Relaxed structures: Pm-3m VTc(111) on Pm-3m ErMg(110)

5 cells of VTc(111) on 4 of ErMg(110), with [1-21] along [001]; the film is strained by +1.9% and −0.1% in the plane and −0.7% along its normal. The learned potential PET-MAD placed the film on the substrate, for up to three pairs of terminations. DFT then relaxed up to 6 Å on each side of the interface, with the rest of the substrate held and the rest of the film rigid, and the same atoms of each slab alone.

The interface (20 Er, 20 Mg, 35 Tc and 35 V atoms), relaxed in r2SCAN+rVV10:
110
Lattice="-7.497 0 0 -3.7485 -10.6024 0 0 0 38.4" pbc="T T F"
Mg -9.373 -7.962 7.463
Mg -5.624 -7.962 7.463
Mg -5.624 -2.66 7.463
Mg -1.876 -2.66 7.463
Er -7.498 -5.312 7.617
Er -3.749 -5.312 7.617
Er -7.498 -0.011 7.617
Er -3.749 -0.011 7.617
Er -7.502 -7.954 10.152
Er -3.754 -7.954 10.152
Mg -5.623 -5.301 10.236
Mg -1.874 -5.301 10.236
Er -7.502 -2.652 10.152
Er -3.754 -2.652 10.152
Mg -5.623 0 10.236
Mg -1.874 0 10.236
Mg -9.371 -7.952 12.886
Mg -5.623 -7.952 12.886
Er -7.497 -5.301 12.886
Er -3.749 -5.301 12.886
Mg -5.623 -2.651 12.886
Mg -1.874 -2.651 12.886
Er -3.749 0 12.886
Er 0 0 12.886
Mg -9.378 -10.596 15.424
Er -7.514 -2.664 15.386
Er -3.747 -7.931 15.454
Er -3.877 -2.596 15.631
Mg -5.588 -10.593 15.664
Er -7.623 -7.988 15.653
Mg -5.63 -5.334 15.734
Mg -1.898 -5.242 15.663
Mg -1.7 -2.396 17.995
Mg -5.422 -8.236 18.089
Mg -6.085 -3.176 18.124
Er -7.003 -0.349 18.155
Er -7.319 -10.543 18.561
Mg -10.179 -7.893 18.577
Er -3.436 -4.671 18.61
Er -7.364 -5.96 18.655
Tc -8.263 -3.938 20.134
Tc -4.495 -2.004 20.081
Tc -4.574 -10.221 20.175
Tc -8.161 -8.301 20.153
Tc -4.585 -6.31 20.178
V -1.982 -1.936 20.809
V -9.44 -10.363 20.893
V -5.8 -8.26 20.904
V -9.464 -6.197 20.932
V -5.69 -4.014 20.858
Tc -3.24 -4.086 21.738
Tc -6.979 -1.863 21.701
Tc -6.992 -10.45 21.763
Tc -3.192 -8.278 21.763
Tc -7.008 -6.12 21.774
V -4.471 -1.921 22.547
V -4.489 -10.406 22.57
V -8.226 -8.289 22.608
V -4.493 -6.162 22.597
V -8.221 -4.029 22.564
Tc -9.474 -10.405 23.45
Tc -5.73 -4.027 23.441
Tc -1.975 -1.935 23.43
Tc -5.732 -8.283 23.466
Tc -9.475 -6.165 23.467
V -6.976 -10.416 24.292
V -3.229 -8.286 24.291
V -6.981 -6.154 24.294
V -3.224 -4.039 24.277
V -6.974 -1.916 24.268
Tc -4.476 -10.408 25.149
Tc -4.472 -1.923 25.141
Tc -8.222 -8.286 25.155
Tc -4.478 -6.158 25.154
Tc -8.221 -4.036 25.15
V -9.475 -10.406 26.019
V -5.726 -8.286 26.019
V -9.475 -6.165 26.019
V -5.726 -4.045 26.019
V -1.978 -1.924 26.019
Tc -6.965 -10.406 26.883
Tc -3.216 -8.286 26.883
Tc -6.965 -6.165 26.883
Tc -3.216 -4.045 26.883
Tc -6.965 -1.924 26.883
V -4.461 -10.406 27.708
V -8.21 -8.286 27.708
V -4.461 -6.165 27.708
V -8.21 -4.045 27.708
V -4.461 -1.924 27.708
Tc -9.456 -10.406 28.59
Tc -5.707 -8.286 28.59
Tc -9.456 -6.166 28.59
Tc -5.707 -4.045 28.59
Tc -1.959 -1.925 28.59
V -6.956 -10.407 29.506
V -3.207 -8.286 29.506
V -6.956 -6.166 29.506
V -3.207 -4.045 29.506
V -6.956 -1.925 29.506
Tc -4.447 -10.405 30.196
Tc -8.196 -8.285 30.196
Tc -4.447 -6.165 30.196
Tc -8.196 -4.044 30.196
Tc -4.447 -1.924 30.196
V -9.441 -10.405 30.93
V -5.693 -8.284 30.93
V -9.441 -6.164 30.93
V -5.693 -4.043 30.93
V -1.944 -1.923 30.93

The strained slab of Pm-3m VTc(111) alone (35 Tc and 35 V atoms), relaxed in r2SCAN+rVV10:
70
Lattice="-7.497 0 0 -3.7485 -10.6024 0 0 0 24" pbc="T T F"
Tc -4.517 -10.407 6.622
Tc -8.265 -8.287 6.622
Tc -4.517 -6.166 6.622
Tc -8.265 -4.046 6.622
Tc -4.517 -1.925 6.622
V -9.507 -10.405 7.338
V -5.758 -8.285 7.338
V -9.507 -6.164 7.338
V -5.758 -4.044 7.338
V -2.01 -1.923 7.338
Tc -7.009 -10.406 8.104
Tc -3.261 -8.285 8.104
Tc -7.009 -6.165 8.104
Tc -3.261 -4.044 8.104
Tc -7.009 -1.924 8.104
V -4.499 -10.403 8.932
V -8.247 -8.282 8.932
V -4.499 -6.162 8.932
V -8.247 -4.041 8.932
V -4.499 -1.921 8.932
Tc -9.491 -10.403 9.819
Tc -5.742 -8.283 9.819
Tc -9.491 -6.162 9.819
Tc -5.742 -4.042 9.819
Tc -1.993 -1.921 9.819
V -6.985 -10.397 10.692
V -3.236 -8.276 10.692
V -6.985 -6.156 10.692
V -3.236 -4.035 10.692
V -6.985 -1.915 10.692
Tc -4.484 -10.396 11.549
Tc -8.233 -8.275 11.549
Tc -4.484 -6.155 11.549
Tc -8.233 -4.035 11.549
Tc -4.484 -1.914 11.549
V -9.482 -10.4 12.419
V -5.733 -8.28 12.419
V -9.482 -6.159 12.419
V -5.733 -4.039 12.419
V -1.985 -1.918 12.419
Tc -6.972 -10.4 13.283
Tc -3.224 -8.28 13.283
Tc -6.972 -6.159 13.283
Tc -3.224 -4.039 13.283
Tc -6.972 -1.918 13.283
V -4.468 -10.4 14.108
V -8.217 -8.28 14.108
V -4.468 -6.159 14.108
V -8.217 -4.039 14.108
V -4.468 -1.918 14.108
Tc -9.463 -10.4 14.989
Tc -5.715 -8.28 14.989
Tc -9.463 -6.16 14.989
Tc -5.715 -4.039 14.989
Tc -1.966 -1.919 14.989
V -6.963 -10.401 15.906
V -3.215 -8.28 15.906
V -6.963 -6.16 15.906
V -3.215 -4.039 15.906
V -6.963 -1.919 15.906
Tc -4.455 -10.4 16.596
Tc -8.203 -8.279 16.596
Tc -4.455 -6.159 16.596
Tc -8.203 -4.038 16.596
Tc -4.455 -1.918 16.596
V -9.448 -10.399 17.33
V -5.7 -8.278 17.33
V -9.448 -6.158 17.33
V -5.7 -4.037 17.33
V -1.951 -1.917 17.33

The interface (20 Er, 20 Mg, 35 Tc and 35 V atoms), relaxed in r2SCAN+rVV10:
110
Lattice="-7.497 0 0 -3.7485 -10.6024 0 0 0 38.4" pbc="T T F"
Mg -9.373 -7.962 7.457
Mg -5.624 -7.962 7.457
Mg -5.624 -2.66 7.457
Mg -1.876 -2.66 7.457
Er -7.498 -5.312 7.612
Er -3.749 -5.312 7.612
Er -7.498 -0.011 7.612
Er -3.749 -0.011 7.612
Er -7.502 -7.954 10.146
Er -3.754 -7.954 10.146
Er -7.502 -2.652 10.146
Er -3.754 -2.652 10.146
Mg -5.623 -5.301 10.23
Mg -1.874 -5.301 10.23
Mg -5.623 0 10.23
Mg -1.874 0 10.23
Mg -9.371 -7.952 12.88
Mg -5.623 -7.952 12.88
Er -7.497 -5.301 12.88
Er -3.749 -5.301 12.88
Mg -5.623 -2.651 12.88
Mg -1.874 -2.651 12.88
Er -3.749 0 12.88
Er 0 0 12.88
Mg -9.389 -10.599 15.334
Er -3.79 -7.914 15.415
Er -7.526 -2.685 15.402
Er -7.614 -8.04 15.637
Mg -1.781 -0.012 15.646
Mg -9.36 -5.3 15.719
Mg -5.648 -5.324 15.69
Er -3.897 -2.591 15.66
Mg -5.282 -8.426 18.11
Mg -1.547 -2.338 18.116
Er -6.777 -0.064 18.079
Mg -9.936 -7.6 18.209
Mg -6.231 -3.128 18.234
Er -3.558 -0.074 18.416
Er -7.22 -6.123 18.532
Er -3.505 -4.632 18.534
V -8.321 -8.584 20.235
V -4.589 -6.562 20.249
V -8.349 -4.263 20.243
V -4.563 -2.223 20.233
V -0.971 -0.115 20.264
Tc -9.551 -6.454 20.84
Tc -5.802 -4.376 20.831
Tc -5.815 -0.112 20.846
Tc -5.87 -8.589 20.875
Tc -2.12 -2.244 20.876
V -3.323 -8.633 21.657
V -7.078 -6.458 21.711
V -3.333 -4.377 21.712
V -7.08 -2.21 21.662
V -3.327 -0.116 21.726
Tc -8.33 -8.593 22.6
Tc -4.571 -6.482 22.602
Tc -8.321 -4.35 22.604
Tc -4.58 -2.241 22.602
Tc -0.837 -0.116 22.615
V -5.823 -8.596 23.483
V -9.578 -6.486 23.467
V -5.829 -4.349 23.466
V -2.076 -2.239 23.484
V -5.833 -0.119 23.456
Tc -3.323 -8.597 24.306
Tc -7.073 -6.475 24.304
Tc -3.325 -4.356 24.305
Tc -7.07 -2.235 24.306
Tc -3.33 -0.115 24.313
V -8.325 -8.601 25.155
V -4.573 -6.478 25.157
V -8.32 -4.359 25.157
V -4.576 -2.236 25.155
V -0.817 -0.117 25.159
Tc -5.819 -8.601 26.035
Tc -9.568 -6.481 26.035
Tc -5.819 -4.36 26.035
Tc -2.071 -2.24 26.035
Tc -5.819 -0.119 26.035
V -3.313 -8.601 26.897
V -7.061 -6.481 26.897
V -3.313 -4.36 26.897
V -7.062 -2.24 26.897
V -3.313 -0.119 26.897
Tc -8.303 -8.601 27.74
Tc -4.555 -6.48 27.74
Tc -8.303 -4.36 27.74
Tc -4.555 -2.239 27.74
Tc -0.806 -0.119 27.74
V -5.801 -8.6 28.633
V -9.549 -6.48 28.633
V -5.801 -4.359 28.633
V -2.052 -2.239 28.633
V -5.801 -0.119 28.633
Tc -3.296 -8.602 29.467
Tc -7.044 -6.481 29.467
Tc -3.296 -4.361 29.467
Tc -7.044 -2.24 29.467
Tc -3.296 -0.12 29.467
V -8.29 -8.603 30.227
V -4.542 -6.483 30.227
V -8.29 -4.362 30.227
V -4.542 -2.242 30.227
V -0.793 -0.121 30.227
Tc -5.78 -8.605 30.944
Tc -9.529 -6.484 30.944
Tc -5.78 -4.364 30.944
Tc -2.032 -2.243 30.944
Tc -5.78 -0.123 30.944

The strained slab of Pm-3m VTc(111) alone (35 Tc and 35 V atoms), relaxed in r2SCAN+rVV10:
70
Lattice="-7.497 0 0 -3.7485 -10.6024 0 0 0 24" pbc="T T F"
V -8.336 -8.64 6.627
V -4.587 -6.519 6.627
V -8.336 -4.399 6.627
V -4.587 -2.279 6.627
V -0.838 -0.158 6.627
Tc -5.831 -8.638 7.339
Tc -9.579 -6.517 7.339
Tc -5.831 -4.397 7.339
Tc -2.082 -2.276 7.339
Tc -5.831 -0.156 7.339
V -3.324 -8.64 8.052
V -7.073 -6.52 8.051
V -3.324 -4.399 8.052
V -7.073 -2.279 8.051
V -3.324 -0.158 8.051
Tc -8.321 -8.641 8.97
Tc -4.573 -6.521 8.97
Tc -8.321 -4.4 8.97
Tc -4.573 -2.28 8.97
Tc -0.824 -0.159 8.97
V -5.83 -8.646 9.832
V -9.579 -6.525 9.832
V -5.83 -4.405 9.832
V -2.082 -2.284 9.832
V -5.83 -0.164 9.832
Tc -3.325 -8.64 10.692
Tc -7.074 -6.519 10.692
Tc -3.325 -4.399 10.692
Tc -7.074 -2.279 10.692
Tc -3.325 -0.158 10.692
V -8.322 -8.642 11.55
V -4.574 -6.521 11.55
V -8.322 -4.401 11.55
V -4.574 -2.28 11.55
V -0.825 -0.16 11.55
Tc -5.82 -8.645 12.421
Tc -9.568 -6.524 12.421
Tc -5.82 -4.404 12.421
Tc -2.071 -2.284 12.421
Tc -5.82 -0.163 12.421
V -3.314 -8.645 13.283
V -7.062 -6.525 13.283
V -3.314 -4.404 13.283
V -7.062 -2.284 13.283
V -3.314 -0.163 13.283
Tc -8.304 -8.645 14.125
Tc -4.556 -6.524 14.125
Tc -8.304 -4.404 14.125
Tc -4.556 -2.283 14.125
Tc -0.807 -0.163 14.125
V -5.802 -8.644 15.019
V -9.55 -6.524 15.019
V -5.802 -4.404 15.019
V -2.053 -2.283 15.019
V -5.802 -0.163 15.019
Tc -3.296 -8.646 15.853
Tc -7.045 -6.525 15.853
Tc -3.296 -4.405 15.853
Tc -7.045 -2.284 15.853
Tc -3.296 -0.164 15.853
V -8.291 -8.647 16.613
V -4.542 -6.527 16.613
V -8.291 -4.406 16.613
V -4.542 -2.286 16.613
V -0.794 -0.165 16.613
Tc -5.781 -8.649 17.33
Tc -9.529 -6.528 17.33
Tc -5.781 -4.408 17.33
Tc -2.032 -2.287 17.33
Tc -5.781 -0.167 17.33
